Relaxed surfaces of Cs8SnPb7O12 (Pm)

Miller indices refer to the conventional cell with roughly a = 14.1 Å, b = 6.3 Å, c = 9.2 Å, beta = 90.0°. A slab's termination, or an adsorbate's site, needn't be the most stable one. Unless it was free, the lattice is the bulk crystal's, which may come from another functional.

A (20-1) slab (16 Cs, 24 O, 14 Pb and 2 Sn atoms), relaxed in r2SCAN with the first 26 atoms held:
56
Lattice="6.3333 0 0 0 23.0301 0 0 0 27.8423" pbc="T T F"
Cs 3.167 16.178 11.828
O 3.167 3.088 12.108
Cs 0 3.372 12.15
Pb 0 13.479 12.226
Cs 3.167 20.858 12.544
O 1.562 12.039 12.716
O 4.771 12.039 12.716
O 0 20.832 12.742
O 1.567 0.444 12.821
O 4.767 0.444 12.821
Pb 3.167 1.613 13.678
Pb 3.167 8.914 13.831
Pb 0 18.942 13.777
Pb 0 22.58 14.05
Pb 3.167 12.572 14.066
Sn 0 6.963 14.301
O 1.562 8.051 15.071
O 4.771 8.051 15.071
O 3.167 10.676 15.1
O 1.603 19.485 15.118
O 4.73 19.485 15.118
Cs 0 10.719 15.334
Cs 3.167 5.202 15.684
O 0 5.523 15.744
Pb 3.167 18.068 15.669
Cs 0 15.416 16.077
Pb 0 3.723 8.177
Pb 3.167 16.475 8.367
Sn 0 14.269 8.708
O 1.551 15.338 9.515
O 4.782 15.338 9.515
O 1.537 3.678 9.606
O 4.796 3.678 9.606
O 3.167 18.021 9.815
Cs 0 17.939 9.869
Cs 3.167 12.722 9.964
Pb 3.167 2.254 10.103
O 0 12.776 10.162
Cs 0 22.54 10.508
Cs 3.167 5.753 10.976
Cs 0 10.152 11.235
Cs 3.167 21.385 16.607
Cs 0 2.81 16.878
Cs 3.167 9.06 17.39
O 3.167 18.837 17.7
Pb 0 6.283 17.795
Cs 3.167 13.624 17.946
Cs 0 18.774 17.886
O 0 13.433 17.978
O 1.625 4.837 18.216
O 4.709 4.837 18.216
O 1.568 16.134 18.392
O 4.765 16.134 18.392
Pb 3.167 17.286 19.316
Pb 0 14.952 19.481
Pb 3.167 4.826 19.657

A (10-1) slab (16 Cs, 24 O, 14 Pb and 2 Sn atoms), relaxed in r2SCAN with the first 32 atoms held:
56
Lattice="6.3333 0 0 0 16.7354 0 0 0 34.1549" pbc="T T F"
O 1.562 9.833 13.046
O 4.771 9.833 13.046
O 1.567 1.912 13.464
O 4.767 1.912 13.464
Pb 3.167 3.299 13.882
Cs 3.167 16.089 14.076
O 0 16.131 14.272
O 0 7.676 14.524
Cs 3.167 7.352 14.575
Pb 0 1.479 14.921
Cs 3.167 11.438 14.964
Pb 0 14.694 15.878
Pb 0 9.027 16.24
Cs 0 5.439 16.517
O 1.603 15.654 16.962
O 4.73 15.654 16.962
O 1.562 7.833 17.183
O 4.771 7.833 17.183
Cs 3.167 1.343 17.654
Pb 3.167 14.502 17.954
Pb 3.167 8.786 18.277
Cs 0 12.138 19.224
Pb 3.167 5.259 19.277
Cs 0 16.21 19.542
O 3.167 15.927 19.598
O 3.167 7.344 19.885
Cs 0 7.463 20.091
Sn 0 3.578 20.372
O 1.562 4.86 20.734
O 4.771 4.86 20.734
O 1.567 13.674 21.152
O 4.767 13.674 21.152
Pb 0 4.148 8.015
O 1.526 4.277 9.423
O 4.808 4.277 9.423
Pb 3.167 3.026 10.204
Cs 3.167 6.719 10.279
Cs 0 0.419 11.561
Pb 3.167 10.511 11.603
O 3.167 4.28 11.949
Cs 0 4.564 12.099
O 3.167 12.444 12.408
Cs 0 12.444 12.533
Sn 0 8.574 12.662
Cs 3.167 11.113 21.582
Pb 3.167 15.032 21.598
O 0 11.037 21.774
Cs 3.167 2.259 21.989
O 0 2.619 22.18
Cs 3.167 6.436 22.598
Pb 0 12.968 22.595
Cs 0 0.083 23.784
Pb 0 3.768 23.998
O 1.639 2.465 24.697
O 4.694 2.465 24.697
Pb 3.167 2.594 26.106

A (201) slab (16 Cs, 24 O, 14 Pb and 2 Sn atoms), relaxed in r2SCAN with the first 33 atoms held:
56
Lattice="6.3333 0 0 0 23.135 0 0 0 31.1379" pbc="T T F"
O 3.167 1.52 12.733
O 1.562 10.372 12.733
O 4.771 10.372 12.733
O 1.603 22.006 12.799
O 4.73 22.006 12.799
Pb 0 20.85 13.671
Pb 3.167 3.418 13.751
Pb 0 13.492 13.788
Sn 0 9.91 13.983
Pb 3.167 22.905 14.025
Pb 3.167 15.504 14.188
O 0 11.676 15
O 1.567 2.893 15.102
O 4.767 2.893 15.102
O 1.562 14.338 15.052
O 4.771 14.338 15.052
Cs 3.167 11.701 15.326
Pb 0 4.311 15.648
Cs 0 17.208 15.649
O 3.167 16.994 15.751
Cs 3.167 7.025 15.998
Cs 0 0.85 16.481
Cs 3.167 19.683 16.845
Cs 0 13.487 17.387
Cs 3.167 3.303 17.7
O 0 3.501 17.674
Pb 3.167 16.224 17.782
Cs 0 8.761 18.008
O 3.167 8.794 18.294
O 1.562 17.646 18.295
O 4.771 17.646 18.295
O 1.603 6.145 18.361
O 4.73 6.145 18.361
Pb 3.167 18.658 8.257
O 1.639 18.711 9.688
O 4.694 18.711 9.688
Pb 0 20.137 10.123
Cs 0 9.574 10.172
O 3.167 9.713 10.221
Cs 3.167 22.905 10.524
Cs 0 16.646 11.018
Cs 3.167 12.215 11.212
O 0 19.323 12.121
Pb 3.167 8.894 12.15
Cs 3.167 19.188 12.328
Cs 0 1.697 12.654
Pb 0 20.381 18.873
Pb 0 4.989 19.287
Sn 0 17.072 19.544
Pb 3.167 7.125 19.557
Pb 3.167 22.777 19.616
O 1.643 21.373 20.007
O 4.69 21.373 20.007
O 0 18.912 20.474
Cs 3.167 18.79 20.75
Cs 0 21.207 22.297

A (110) slab (16 Cs, 24 O, 14 Pb and 2 Sn atoms), relaxed in r2SCAN with the first 22 atoms held:
56
Lattice="9.1565 0 0 -0.0661 15.4127 0 0 0 28.1611" pbc="T T F"
Pb 1.908 6.762 11.954
Cs 4.794 14.612 12.018
O 8.938 7.076 12.095
Pb 0.711 15.322 12.338
Pb 8.332 8.981 12.953
O 0.07 1.793 13.187
Sn 7.206 2.034 13.296
Cs 4.215 9.686 13.271
Cs 2.959 2.518 13.514
O 2.311 7.374 13.984
O 2.151 15.127 13.964
O 6.814 0.231 14.197
O 6.874 7.948 14.203
Cs 7.486 12.806 14.678
Cs 8.738 5.586 14.897
Pb 2.552 13.196 14.854
O 4.685 13.503 14.992
Pb 3.769 6.34 15.237
Pb 5.307 15.401 15.847
O 4.356 8.256 16.1
Cs 0.288 0.714 16.175
Pb 6.485 8.56 16.237
Cs 7.411 14.462 9.003
O 5.08 0.592 9.17
Pb 3.083 1.479 9.188
Cs 8.67 8.669 9.184
O 8.151 11.362 9.553
Pb 6.043 2.488 9.665
Pb 4.561 8.876 9.805
O 4.626 10.949 10.109
O 4.08 3.065 10.343
Cs 1.782 11.734 10.498
Cs 0.453 3.314 10.709
O 2.718 8.641 10.985
Pb 6.656 11.362 11.014
O 2.254 0.837 11.1
O 6.977 1.461 11.366
O 6.657 9.116 11.371
Cs 6.131 6.062 11.931
Cs 1.551 9.158 16.258
O 2.099 6.198 16.815
O 2.379 13.763 16.919
O 6.916 14.63 17.041
Pb 2.091 3.947 17.145
O 7.289 6.672 17.198
Cs 4.925 11.971 17.532
Cs 6.378 3.491 17.669
O 8.479 12.319 17.764
O 0.047 4.343 18.036
Pb 9.127 6.407 18.378
Pb 1.297 12.765 18.541
O 3.575 3.91 18.614
Sn 7.572 13.875 18.827
Cs 4.138 6.587 19.008
O 0.315 14.672 18.984
Cs 2.832 0.799 19.2

A (001) slab (16 Cs, 24 O, 14 Pb and 2 Sn atoms), relaxed in r2SCAN with the first 31 atoms held:
56
Lattice="6.3333 0 0 0 14.0515 0 0 0 34.3434" pbc="T T F"
O 3.167 4.905 12.41
O 0 9.274 12.678
Cs 3.167 9.031 12.897
Pb 0 11.344 13.375
Cs 0 1.529 14.17
Pb 3.167 5.259 14.534
O 1.562 10.86 14.817
O 4.771 10.86 14.817
O 1.567 3.869 14.944
O 4.767 3.869 14.944
Pb 3.167 12.256 15.212
Cs 0 8.492 15.57
Pb 0 4.304 16.4
Cs 3.167 2.063 16.856
O 0 2.204 16.997
O 3.167 11.93 17.346
Cs 0 12.141 17.454
Pb 3.167 9.851 17.978
Cs 3.167 5.685 18.762
Pb 0 1.881 19.127
O 1.562 10.314 19.416
O 4.771 10.314 19.416
O 1.603 3.277 19.509
O 4.73 3.277 19.509
Sn 0 9.043 19.814
Cs 3.167 12.707 20.143
Pb 3.167 2.856 20.97
Cs 0 5.154 21.365
O 3.167 4.948 21.566
O 0 9.317 21.834
Cs 3.167 9.074 22.053
Cs 0 11.77 8.072
O 3.167 11.733 8.201
Pb 3.167 9.728 8.735
Pb 0 2.212 9.546
Cs 3.167 5.761 9.617
O 1.546 10.144 10.252
O 4.787 10.144 10.252
O 1.519 3.298 10.46
O 4.814 3.298 10.46
Sn 0 8.887 10.662
Cs 3.167 12.544 10.791
Pb 3.167 2.828 11.86
Cs 0 5.21 12.359
Pb 0 11.395 22.463
Cs 0 1.688 23.541
Pb 3.167 5.429 23.687
O 1.638 10.914 23.877
O 4.696 10.914 23.877
O 1.581 4.054 24.103
O 4.752 4.054 24.103
Cs 0 8.444 24.669
Pb 3.167 12.009 24.783
Pb 0 4.47 25.628
Cs 3.167 2.443 26.239
O 0 2.464 26.166

A (110) slab (24 Cs, 36 O, 21 Pb and 3 Sn atoms), relaxed in r2SCAN with the first 40 atoms held:
84
Lattice="9.1565 0 0 -0.0661 15.4127 0 0 0 33.935" pbc="T T F"
O 0.07 1.793 13.187
Sn 7.206 2.034 13.296
Cs 4.215 9.686 13.271
Cs 2.959 2.518 13.514
O 2.311 7.374 13.984
O 2.151 15.127 13.964
O 6.814 0.231 14.197
O 6.874 7.948 14.203
Cs 7.486 12.806 14.678
Cs 8.738 5.586 14.897
Pb 2.552 13.196 14.854
O 4.685 13.503 14.992
Pb 3.769 6.34 15.237
Pb 5.307 15.401 15.847
O 4.356 8.256 16.1
Cs 0.288 0.714 16.175
Pb 6.485 8.56 16.237
Cs 1.526 8.86 16.373
O 2.311 6.086 16.841
O 2.151 13.808 16.889
O 6.874 6.631 17.126
O 6.748 14.326 17.122
Cs 6.138 3.789 17.561
Pb 1.908 4.16 17.727
Cs 4.794 12.01 17.792
O 8.938 4.473 17.869
Pb 0.711 12.719 18.112
Pb 8.332 6.378 18.727
Cs 4.215 7.084 19.045
O 0.004 14.603 18.961
Sn 7.14 14.844 19.07
Cs 2.893 15.329 19.288
O 2.151 12.524 19.738
O 2.311 4.771 19.758
O 6.874 5.346 19.977
O 6.748 13.042 19.971
Cs 7.486 10.204 20.452
Pb 2.552 10.594 20.627
Cs 8.738 2.983 20.671
O 4.685 10.901 20.766
Cs 7.505 14.556 9.107
O 4.908 0.441 9.206
Pb 2.777 0.971 9.161
Cs 8.765 8.864 9.158
O 8.074 11.524 9.568
Pb 4.602 8.954 9.71
Pb 5.545 2.419 9.846
O 4.592 11.04 10.013
Cs 1.826 12.111 10.225
O 3.487 2.469 10.645
Cs 0.388 3.196 10.639
O 1.708 15.206 10.712
O 2.831 8.616 10.968
Pb 6.554 11.451 10.997
O 6.504 9.132 11.254
O 6.852 1.478 11.369
Cs 6.134 6.158 11.932
Pb 1.981 6.798 11.888
O 8.969 7.224 11.876
Cs 4.612 14.723 12.016
Pb 0.484 15.085 12.524
Pb 8.171 9.007 12.818
Pb 3.608 3.707 21.145
Pb 5.095 13.018 21.436
Cs 0.089 13.424 21.925
Cs 1.553 6.5 22.049
O 4.397 5.497 22.09
Pb 6.567 5.913 22.084
O 1.939 3.582 22.706
O 2.175 11.147 22.682
Pb 1.997 1.259 22.939
O 7.415 4.091 22.991
O 6.475 12.94 23.14
O 7.914 10.262 23.319
Cs 4.863 9.445 23.369
Cs 6.442 0.56 23.722
O 0.028 1.649 23.913
Pb 0.032 3.73 24.245
Pb 0.806 10.273 24.175
O 3.485 1.155 24.396
Sn 7.24 11.761 24.636
O 0.094 12.262 24.737
Cs 4.22 3.801 24.806
Cs 2.773 13.576 24.952

A (312) slab (32 Cs, 48 O, 28 Pb and 4 Sn atoms), relaxed in r2SCAN with the first 64 atoms held:
112
Lattice="15.6296 0 0 -0.2702 17.9592 0 0 0 30.9997" pbc="T T F"
O 7.803 3.833 12.302
O 13.12 5.104 12.389
Cs 12.085 11.795 12.393
O 2.552 7.12 12.543
Cs 7.941 12.432 12.482
O 5.326 5.605 12.744
O 12.952 14.622 12.677
Pb 10.808 15.121 12.783
Cs 1.029 2.349 12.962
Cs 2.696 16 12.958
Sn 14.448 15.991 13.003
Pb 7.448 5.774 13.219
Pb 0.417 12.79 13.281
Pb 9.048 2.491 13.436
Cs 5.119 2.617 13.498
Cs 6.827 16.239 13.544
Pb 12.705 3.461 13.765
O 10.581 3.961 13.825
O 2.526 13.017 13.783
Cs 15.532 6.147 13.993
O 5.311 11.496 13.996
Pb 3.799 6.307 14.101
Cs 11.391 6.756 14.064
O 10.352 13.452 14.148
O 0.002 14.764 14.12
O 2.728 4.435 14.214
O 2.67 1.523 15.205
O -0.006 11.877 15.215
O 7.988 2.793 15.292
Cs 6.952 9.484 15.296
Pb 14.558 9.998 15.337
O 13.049 4.81 15.446
Cs 2.808 10.121 15.385
O 0.193 3.294 15.647
O 7.82 12.312 15.58
Pb 5.675 12.81 15.686
Cs 11.526 0.039 15.865
Sn 9.315 13.68 15.906
Cs 13.193 13.69 15.861
Pb 2.315 3.463 16.122
Pb 10.913 10.48 16.184
Pb 3.916 0.18 16.339
Cs 15.616 0.306 16.4
Cs 1.695 13.929 16.446
Pb 7.572 1.151 16.668
O 5.448 1.65 16.728
O 13.023 10.707 16.686
Cs 10.4 3.836 16.896
O 0.178 9.185 16.899
Pb 14.296 3.996 17.004
Cs 6.258 4.446 16.967
O 10.499 12.453 17.023
O 13.225 2.124 17.117
O 5.219 11.141 17.051
O 10.491 9.567 18.118
O 12.897 17.171 18.108
O 2.855 0.482 18.195
Cs 1.819 7.174 18.199
Pb 9.426 7.688 18.239
O 7.916 2.499 18.349
Cs 13.305 7.81 18.288
O 2.687 10.001 18.483
O 10.69 0.983 18.55
Pb 0.543 10.5 18.589
O -0.183 16.093 8.372
Cs 1.666 14.344 9.233
Cs 13.152 14.747 9.476
Pb 9.403 14.728 9.566
O 3.45 6.808 9.738
Pb 0.172 17.474 9.834
Sn 4.218 0.321 10.016
Cs 5.956 4.928 9.952
O 10.456 16.544 9.956
Cs 8.344 0.123 10.135
O 2.449 17.041 10.101
Pb 5.639 14.991 10.335
Cs 1.451 8.703 10.41
Pb 14.04 5.152 10.453
Cs 9.98 5.108 10.761
Cs 12.332 0.369 10.944
O 0.153 6.105 10.939
O 7.684 15.28 10.921
Pb 2.491 5.49 11.031
O 5.287 17.172 10.974
Cs 5.342 8.33 11.233
O 10.448 13.693 11.18
O -0.145 15.797 11.282
O 7.886 6.726 11.375
O 5.133 14.213 12.307
Pb 4.051 12.301 12.42
O 7.551 8.499 18.065
Pb 5.326 8.892 18.349
Cs 5.954 15.574 18.464
Sn 3.977 11.595 18.813
Cs 9.975 15.942 19.025
Pb 12.754 1.234 19.051
Cs 7.953 11.876 19.183
O 0.065 17.131 19.223
Pb 14.048 15.899 19.309
Cs 12.411 11.467 19.356
Pb 2.246 16.631 19.368
O 15.413 8.848 19.632
Cs 5.384 1.384 19.829
O 5.362 10.417 19.769
O 7.759 17.725 19.918
Pb 9.114 1.635 19.974
Cs 1.059 1.85 20.112
O 7.774 14.675 20.26
O 5.14 16.561 21.07
O 2.403 17.749 21.236
Pb 7.382 16.258 21.588
Pb 3.744 16.805 22.575

A (31-2) slab (32 Cs, 48 O, 28 Pb and 4 Sn atoms), relaxed in r2SCAN with the first 73 atoms held:
112
Lattice="15.6296 0 0 0.1928 17.8927 0 0 0 32.5344" pbc="T T F"
O 5.365 0.387 12.414
Pb 7.486 0.887 12.358
O 0.273 10.713 12.554
Cs 10.483 16.032 12.581
O 5.397 8.822 12.701
Cs 6.394 15.449 12.719
O 10.714 7.547 12.793
O 13.352 17.818 12.82
O 13.088 2.835 13.806
O 10.622 10.44 13.838
O 2.766 1.55 13.889
Cs 1.965 12.787 13.9
Sn 9.586 12.204 14.018
Cs 13.464 12.162 13.998
O 8.034 17.443 14.037
O 2.796 9.985 14.177
O 10.62 1.062 14.262
Pb 0.687 9.444 14.283
Cs 8.211 8.585 14.449
Cs 6.297 4.232 14.509
Pb 4.332 8.51 14.558
Pb 12.744 0.889 14.734
Pb 5.946 11.791 14.814
Pb 14.335 4.165 14.954
Cs 12.355 8.352 15.049
Cs 10.438 4.023 15.086
O 0.232 2.684 15.327
Pb 2.354 3.184 15.272
O 8.09 11.574 15.275
Cs 5.158 0.436 15.495
O 10.77 13.01 15.467
Pb 9.087 0.347 15.603
O 0.264 11.119 15.614
Cs 1.261 17.746 15.633
O 8.026 2.223 15.734
O 5.581 9.844 15.707
O 7.955 5.132 16.72
O 13.263 3.847 16.803
O 5.489 12.737 16.751
Cs 12.462 15.084 16.813
Sn 4.453 14.501 16.931
Cs 8.331 14.459 16.912
O 2.709 1.847 16.951
O 13.293 12.282 17.091
O 5.487 3.359 17.175
Pb 11.184 11.741 17.197
Cs 1.164 6.529 17.422
Cs 3.078 10.882 17.363
Pb 14.829 10.807 17.471
Pb 7.611 3.187 17.648
Pb 0.813 14.088 17.728
Pb 9.202 6.462 17.868
Cs 5.306 6.32 17.999
Cs 7.222 10.649 17.962
O 10.729 4.981 18.241
Pb 12.851 5.481 18.185
O 2.957 13.871 18.189
Cs 15.655 2.733 18.409
O 5.637 15.307 18.381
Cs 11.565 2.15 18.546
Pb 3.954 2.644 18.517
O 10.761 13.416 18.528
O 2.894 4.52 18.648
O 0.449 12.141 18.621
O 2.822 7.429 19.634
O 8.131 6.144 19.716
O 0.357 15.034 19.665
Cs 7.329 17.381 19.727
Cs 3.198 16.756 19.826
O 13.206 4.145 19.864
O 8.161 14.579 20.004
O 0.354 5.656 20.089
Pb 6.051 14.039 20.111
Sn 4.115 7.209 8.48
Pb 0.525 6.617 9.403
O 5.477 8.041 9.685
O 2.795 6.926 9.911
O 0.155 5.027 10.725
Cs 7.178 10.166 10.737
O 0.101 8.065 11.107
Cs 2.801 9.743 11.096
Sn 14.715 9.849 11.096
O 8.33 17.154 11.251
Cs 11.298 1.588 11.54
Pb 9.567 6.287 11.56
Pb 5.714 6.983 11.584
O 7.889 7.49 11.656
Cs 13.501 6.206 11.833
Pb 3.552 1.239 11.925
Pb 11.152 9.589 11.893
Cs 15.26 1.952 12.02
Cs 1.898 5.972 12.543
O 13.214 9.327 12.481
Cs 11.623 8.955 19.884
Cs 13.881 12.939 20.437
Pb 9.974 13.718 20.49
Pb 2.421 5.395 20.58
Cs 15.609 8.676 20.6
O 5.634 7.471 20.779
Pb 7.815 7.96 20.879
Pb 3.968 8.689 20.861
Cs 2.188 13.305 20.903
O 5.429 15.72 21.159
Cs 10.679 5.278 21.33
O 13.331 6.924 21.435
Pb 14.393 5.028 21.493
Cs 6.354 4.782 21.654
O 13.354 9.991 21.692
O 10.694 8.138 22.526
O 8.005 6.853 22.75
Pb 12.939 8.444 23.056
Pb 9.35 7.816 24.066

A (111) slab (24 Cs, 36 O, 21 Pb and 3 Sn atoms), relaxed in r2SCAN with the first 40 atoms held:
84
Lattice="11.1334 0 0 3.5484 14.9988 0 0 0 32.4658" pbc="T T F"
Pb 12.864 8.359 13.01
Cs 3.584 4.853 13.07
Cs 11.473 12.24 13.432
Cs 6.361 1.029 13.693
O 8.411 13.505 13.671
O 6.719 5.937 13.756
Cs 10.777 3.951 13.934
O 13.969 14.02 13.912
O 12.272 6.514 13.965
Cs 9.196 7.719 14.173
Cs 2.363 0.133 14.516
Pb 7.828 11.657 14.634
Cs 5.183 7.831 15.362
Pb 7.028 4.795 15.591
O 1.947 4.097 15.689
Sn 13.403 14.686 15.77
O 9.583 11.548 15.888
Pb 12.582 6.175 16.097
O 6.585 12.582 16.144
O 4.937 5.036 16.17
O 12.191 13.121 16.32
O 10.493 5.614 16.374
Pb 4.513 11.959 16.409
O 7.511 6.648 16.639
Pb 3.696 3.351 16.702
O 3.931 14.036 16.755
Pb 10.094 13.374 16.948
Cs 11.886 10.274 17.113
Cs 11.114 3.031 17.949
Pb 9.261 6.537 17.89
Cs 7.87 10.418 18.312
O 3.117 4.115 18.636
O 4.808 11.683 18.551
Cs 6.307 14.206 18.572
Cs 7.174 2.129 18.814
O 8.669 4.692 18.845
O 10.366 12.198 18.792
Cs 5.593 5.897 19.053
Cs 13.442 13.31 19.396
Pb 4.225 9.835 19.513
Cs 7.359 6.958 8.384
O 10.193 7.951 8.954
O 4.612 8.111 9.011
Cs 3.305 5.621 9.103
Cs 12.903 9.177 9.149
Pb 11.503 13.688 9.725
Pb 10.579 6.708 10.604
Cs 8.796 9.702 10.611
Sn 2.359 1.395 10.846
O 5.532 5.844 10.836
O 13.199 13.525 10.93
Pb 4.981 7.992 11.074
O 8.461 6.892 11.282
O 10.27 14.126 11.353
O 2.868 7.364 11.464
Pb 8.126 13.664 11.542
O 1.173 0.081 11.723
O 4.008 0.809 11.753
Pb 7.308 5.134 11.811
O 11.097 8.567 11.817
Cs 4.292 12.035 12.147
Pb 10.135 0.283 12.168
Cs 1.639 6.077 20.345
Pb 3.373 2.868 20.384
Sn 9.802 12.954 20.626
O 9.432 2.338 20.719
O 5.99 9.675 20.712
O 1.207 3.094 20.774
Pb 8.949 4.484 20.97
O 3.057 10.837 21.04
O 6.791 4.077 21.149
O 8.638 11.352 21.146
Pb 12.096 10.167 21.44
O 3.859 4.632 21.623
O 11.469 12.317 21.596
Pb 11.126 1.722 21.762
Cs 8.291 8.521 21.901
Pb 6.524 11.555 21.868
Pb 5.573 4.47 22.796
Cs 4.213 9.097 23.373
Cs 13.695 12.614 23.366
O 12.458 10.148 23.506
O 6.935 10.345 23.535
Cs 9.697 11.33 24.109

A (011) slab (16 Cs, 24 O, 14 Pb and 2 Sn atoms), relaxed in r2SCAN with the first 24 atoms held:
56
Lattice="11.1334 0 0 -0.0543 14.0514 0 0 0 26.4205" pbc="T T F"
Pb 10.63 9.789 11.47
Pb 5.051 11.258 11.466
O 5.55 9.168 11.805
O -0.02 11.89 11.81
O 8.465 3.224 11.855
O 2.89 3.792 11.901
O 8.54 10.216 11.93
O 2.962 10.829 11.921
Cs 0.394 1.955 12.07
Cs 5.966 5.044 12.082
Pb 7.298 8.821 13.013
Pb 1.73 12.22 13.022
Pb 7.882 1.826 13.399
Sn 2.323 5.061 13.413
Cs 3.584 8.954 14.295
Cs 9.196 12.024 14.334
O 6.64 3.217 14.494
O 1.112 3.785 14.471
O 9.637 2.159 14.613
O 3.986 4.793 14.562
O 6.719 10.209 14.562
O 1.138 10.822 14.558
Pb 4.567 2.726 14.958
Pb 10.148 4.24 14.972
Pb 0.434 2.022 8.11
Sn 5.962 5.055 8.251
Cs 7.345 9.331 9.132
Cs 1.807 11.693 9.144
O 2.138 2.28 9.285
O 7.632 4.745 9.253
O 10.297 10.257 9.443
O 4.723 10.794 9.439
O 10.352 3.046 9.466
O 4.784 4.048 9.482
Pb 8.201 2.662 9.796
Pb 2.607 4.369 9.836
Cs 3.301 8.439 10.24
Cs 8.862 12.57 10.232
Cs 4.391 1.357 10.964
Cs 9.95 5.671 10.992
Cs 10.798 8.353 15.386
Cs 5.193 12.597 15.437
Cs 6.237 5.596 16.133
Cs 0.763 1.402 16.159
Pb 6.978 9.649 16.624
Pb 1.395 11.328 16.634
O 4.807 9.958 16.926
O 10.363 10.989 16.94
O 4.884 3.263 16.969
O 10.514 3.741 16.985
O 1.878 9.226 17.142
O 7.44 11.745 17.174
Cs 7.817 2.355 17.271
Cs 2.226 4.691 17.274
Pb 3.597 8.938 18.281
Pb 9.166 12.017 18.305

A (011) slab (24 Cs, 36 O, 21 Pb and 3 Sn atoms), relaxed in r2SCAN with the first 32 atoms held:
84
Lattice="11.1334 0 0 -0.0543 14.0514 0 0 0 31.6292" pbc="T T F"
Pb 7.298 8.821 13.013
Pb 1.73 12.22 13.022
Pb 7.882 1.826 13.399
Sn 2.323 5.061 13.413
Cs 3.584 8.954 14.295
Cs 9.196 12.024 14.334
O 6.64 3.217 14.494
O 1.112 3.785 14.471
O 9.637 2.159 14.613
O 3.986 4.793 14.562
O 6.719 10.209 14.562
O 1.138 10.822 14.558
Pb 4.567 2.726 14.958
Pb 10.148 4.24 14.972
Cs 10.777 8.408 15.418
Cs 5.183 12.543 15.411
Cs 0.807 1.391 16.204
Cs 6.361 5.585 16.207
Pb 7.028 9.775 16.679
Pb 1.449 11.244 16.675
O 1.947 9.154 17.014
O 7.511 11.876 17.019
O 4.862 3.211 17.063
O 10.42 3.778 17.11
O 4.937 10.202 17.139
O 10.493 10.815 17.13
Cs 7.925 1.941 17.279
Cs 2.363 5.03 17.291
Pb 3.696 8.807 18.222
Pb 9.261 12.206 18.23
Pb 4.28 1.812 18.607
Sn 9.854 5.047 18.622
Pb 0.445 1.952 8.183
Sn 5.954 5.147 8.375
Cs 7.309 9.352 9.086
Cs 1.777 11.713 9.11
O 2.187 2.25 9.291
O 7.679 4.787 9.256
O 10.193 10.455 9.351
O 4.645 10.667 9.368
O 10.39 3.03 9.521
O 4.832 4.059 9.592
Pb 8.215 2.7 9.795
Pb 2.629 4.332 9.87
Cs 3.239 8.363 10.266
Cs 8.774 12.683 10.279
Cs 4.429 1.349 10.941
Cs 9.987 5.68 10.946
Pb 10.549 9.878 11.334
Pb 4.984 11.194 11.365
O 8.454 3.275 11.849
O 5.516 9.051 11.837
O 11.079 12.02 11.84
O 2.862 3.719 11.927
O 8.418 10.288 11.89
O 2.848 10.764 11.886
Cs 0.42 1.863 12.19
Cs 6.02 5.134 12.259
Cs 11.077 8.875 19.394
Cs 5.541 12.104 19.421
O 3.142 3.268 19.732
O 8.743 3.691 19.662
O 0.407 4.878 19.739
O 6.059 2.031 19.791
O 3.141 10.242 19.791
O 8.684 10.763 19.786
Pb 1.036 2.777 20.303
Pb 6.621 4.159 20.256
Cs 7.153 8.354 20.648
Cs 1.549 12.586 20.694
Cs 8.361 1.312 21.324
Cs 2.705 5.684 21.283
Pb 3.361 9.673 21.848
Pb 8.905 11.303 21.851
O 1.167 9.936 22.085
O 6.718 11.02 22.093
O 7.01 3.606 22.239
O 1.379 3.425 22.263
O 9.358 9.204 22.38
O 3.785 11.772 22.401
Cs 4.265 2.372 22.516
Cs 9.797 4.691 22.507
Pb -0.011 8.865 23.432
Pb 5.556 12.11 23.441
